Relaxed crystal structures

YP5O14 (C2/c), relaxed in r2SCAN:
{"group": "C2/c", "cell": {"a": 12.919, "b": 12.792, "c": 12.466, "beta": 91.44}, "sites": [["Y", "4e", 0, 0.0201, 0.25], ["Y", "4e", 0, 0.4683, 0.25], ["P", "8f", 0.0239, 0.3486, 0.5336], ["P", "8f", 0.1459, 0.034, 0.9997], ["P", "8f", 0.1487, 0.1683, 0.6029], ["P", "8f", 0.1779, 0.2483, 0.2605], ["P", "8f", 0.1823, 0.3633, 0.8905], ["O", "8f", 0.0239, 0.3983, 0.4273], ["O", "8f", 0.0602, 0.4028, 0.6327], ["O", "8f", 0.0769, 0.0655, 0.087], ["O", "8f", 0.0854, 0.2393, 0.5223], ["O", "8f", 0.0899, 0.1287, 0.693], ["O", "8f", 0.0918, 0.302, 0.9437], ["O", "8f", 0.113, 0.0381, 0.8863], ["O", "8f", 0.1161, 0.1549, 0.2845], ["O", "8f", 0.1291, 0.349, 0.2322], ["O", "8f", 0.1527, 0.4517, 0.8219], ["O", "8f", 0.1934, 0.0822, 0.5273], ["O", "8f", 0.2419, 0.2732, 0.8348], ["O", "8f", 0.2441, 0.2375, 0.6359], ["O", "8f", 0.2496, 0.3967, 0.9916]]}

Y2(SO4)3 (Pbcn), relaxed in r2SCAN:
{"group": "Pbcn", "cell": {"a": 12.821, "b": 9.25, "c": 9.333}, "sites": [["Y", "8d", 0.3822, 0.2494, 0.463], ["S", "4c", 0, 0.4667, 0.25], ["S", "8d", 0.3541, 0.3943, 0.1128], ["O", "8d", 0.1473, 0.0523, 0.0944], ["O", "8d", 0.0574, 0.3745, 0.1489], ["O", "8d", 0.278, 0.328, 0.0145], ["O", "8d", 0.4249, 0.058, 0.3279], ["O", "8d", 0.4587, 0.3379, 0.0795], ["O", "8d", 0.3267, 0.3593, 0.262]]}

Y2Si2O(P2O7)3 (R-3c), relaxed in r2SCAN:
{"group": "R-3c", "cell": {"a": 8.869, "c": 41.124}, "sites": [["Y", "12c", 0, 0, 0.16], ["Si", "12c", 0, 0, 0.0389], ["P", "36f", 0.353, 0.036, 0.0478], ["O", "6b", 0, 0, 0], ["O", "18e", 0.7654, 0, 0.25], ["O", "36f", 0.1523, 0.9676, 0.0528], ["O", "36f", 0.4317, 0.1924, 0.0263], ["O", "36f", 0.3771, 0.8875, 0.0383]]}

Y2Be3Si6O18 (P6/mcc), relaxed in r2SCAN:
{"group": "P6/mcc", "cell": {"a": 9.821, "c": 9.109}, "sites": [["Y", "4c", "1/3", "2/3", 0.25], ["Be", "6f", 0.5, 0, 0.25], ["Si", "12l", 0.3626, 0.0872, 0], ["O", "12l", 0.3024, 0.2135, 0], ["O", "24m", 0.472, 0.1178, 0.144]]}

YB7O12 (P-3), relaxed in r2SCAN:
{"group": "P-3", "cell": {"a": 9, "c": 6.508}, "sites": [["Y", "1a", 0, 0, 0], ["Y", "1b", 0, 0, 0.5], ["B", "2d", "2/3", "1/3", 0.3539], ["B", "6g", 0.3704, 0.1047, 0.2688], ["B", "6g", 0.3815, 0.838, 0.1717], ["O", "6g", 0.2036, 0.0622, 0.2541], ["O", "6g", 0.4909, 0.2584, 0.3567], ["O", "6g", 0.4346, 0.005, 0.1956], ["O", "6g", 0.2108, 0.7154, 0.1634]]}

Y2Be3Si9O24 (P6/m), relaxed in r2SCAN:
{"group": "P6/m", "cell": {"a": 9.992, "c": 11.634}, "sites": [["Y", "4h", "1/3", "2/3", 0.1912], ["Be", "6i", 0.5, 0, 0.193], ["Si", "6j", 0.3585, 0.0849, 0], ["Si", "12l", 0.088, 0.352, 0.3709], ["O", "6j", 0.3005, 0.2111, 0], ["O", "12l", 0.4676, 0.1151, 0.1122], ["O", "12l", 0.1221, 0.4843, 0.2774], ["O", "12l", 0.2084, 0.2916, 0.3527], ["O", "6k", 0.1073, 0.421, 0.5]]}

Y2BP7O22 (R3c), relaxed in r2SCAN:
{"group": "R3c", "cell": {"a": 8.746, "c": 41.093}, "sites": [["Y", "6a", 0, 0, 0.16], ["Y", "6a", 0, 0, 0.8342], ["P", "6a", 0, 0, 0.0338], ["B", "6a", 0, 0, 0.9588], ["P", "18b", 0.348, 0.0293, 0.0463], ["P", "18b", 0.6718, 0.9741, 0.952], ["O", "6a", 0, 0, -0.0023], ["O", "18b", 0.7453, 0.0034, 0.249], ["O", "18b", 0.1346, 0.954, 0.049], ["O", "18b", 0.8733, 0.0483, 0.9484], ["O", "18b", 0.4266, 0.1955, 0.0271], ["O", "18b", 0.5812, 0.8065, 0.9711], ["O", "18b", 0.3702, 0.8814, 0.0347], ["O", "18b", 0.6367, 0.1171, 0.9624]]}
